Relaxed structures from a DFT study of the reaction O-MoCl4* + H2O + H2O → O-MoCl3(OH)* + HCl + H2O (co-reactant's ligand exchange; following O-H* + MoCl5 → O-MoCl4* + HCl; the grafted Mo is bonded to one O of the surface) on α-cristobalite SiO2(101) with 4.9 single silanols per nm²

They can include metastable forms and reference structures, such as a clean host or a free molecule. Learned potentials proposed many of the starting structures, and made any amorphous part.

A slab (Cl3H16MoO65Si32, net moment 1 μB), relaxed in r2SCAN+rVV10 with the first 40 atoms held:
117
Lattice="12.8567 0 0 -2.0524 12.6918 0 0 0 25" pbc="T T F"
H 7.08 2.814 6
H 3.353 5.987 6
H -0.375 9.16 6
H 8.755 12.333 6
H 1.73 0.184 6.474
H 10.859 3.357 6.474
H 7.132 6.53 6.474
H 3.405 9.703 6.474
O 5.86 1.102 7.332
O 2.133 4.275 7.332
O 11.262 7.448 7.332
O 7.535 10.621 7.332
Si 6.589 2.542 7.355
Si 2.862 5.715 7.355
Si -0.866 8.888 7.355
Si 8.264 12.061 7.355
Si 2.254 0.294 7.843
O 9.266 0.518 7.774
Si 11.383 3.467 7.843
O 5.539 3.691 7.774
Si 7.656 6.64 7.843
O 1.812 6.864 7.774
Si 3.929 9.813 7.843
O 10.942 10.037 7.774
O 0 2.816 7.898
O 9.129 5.989 7.898
O 5.402 9.162 7.898
O 1.675 12.335 7.898
Si 5.232 0.017 8.345
O 2.383 1.84 8.29
Si 1.505 3.19 8.345
O 11.512 5.013 8.29
Si 10.634 6.363 8.345
O 7.785 8.186 8.29
Si 6.907 9.536 8.345
O 4.058 11.358 8.29
O 7.806 2.577 8.414
O 4.078 5.75 8.414
O 0.351 8.923 8.414
O 9.48 12.096 8.414
Si 1.648 8.063 8.849
Si 10.775 11.24 8.843
Si 9.108 1.718 8.855
O 10.408 2.676 8.863
Si 5.377 4.893 8.857
O 6.68 5.847 8.864
O 2.949 9.022 8.867
O -0.77 12.186 8.867
O 5.257 0.643 9.838
O 1.534 3.837 9.819
O 10.645 7.005 9.826
O 6.954 10.161 9.827
O 1.435 7.488 10.343
O 10.537 10.665 10.33
O 8.944 1.133 10.351
O 5.181 4.332 10.359
O 0.146 2.121 11.233
Si 4.648 0.398 11.309
Si 0.891 3.559 11.267
O 9.262 5.324 11.282
Si 10.021 6.753 11.292
O 5.506 8.499 11.263
Si 6.316 9.902 11.281
O 1.815 11.659 11.274
O -0.148 4.736 11.631
O 5.3 11.114 11.606
O 3.618 1.574 11.694
O 9 7.945 11.663
Si 11.073 10.842 11.84
Si 9.45 1.338 11.88
Si 5.701 4.515 11.886
Si 1.963 7.625 11.865
O -0.309 10.171 11.943
O 3.443 7.025 12.02
O 10.927 0.722 12.109
O 7.171 3.882 12.06
O -1.595 12.393 12.25
O 9.559 2.9 12.256
O 5.814 6.071 12.305
O 2.076 9.199 12.282
Si 1.211 10.544 12.251
O 5.814 0.376 12.425
Si 12.475 1.084 12.368
O 2.069 3.589 12.371
Si 8.704 4.267 12.383
O 11.218 6.779 12.378
Si 4.968 7.442 12.373
O 7.47 9.911 12.406
O 8.408 0.552 12.834
Si 3.382 2.75 12.793
Si -0.358 5.878 12.766
O 0.946 6.838 12.836
Si 8.803 9.081 12.811
O 10.073 10.084 12.84
Si 5.106 12.221 12.766
O 4.673 3.717 12.85
O -0.16 1.749 13.837
O 1.299 11.217 13.777
O 8.807 4.894 13.871
O 5.168 8.052 13.862
H 4.981 8.983 14.035
O 4.922 11.375 14.139
H 0.746 1.741 14.18
O 2.977 2.134 14.237
H 9.684 5.081 14.226
O -0.714 5.193 14.193
O 8.684 8.461 14.294
H -0.367 4.313 14.371
H 7.913 7.922 14.493
H 3.619 1.662 14.786
H 4.527 11.809 14.906
Cl -0.371 9.336 15.474
Mo 1.204 11.015 15.561
Cl 4.748 0.109 16.035
O -0.038 12.01 16.538
Cl 2.656 9.609 16.57
H -0.893 11.566 16.638
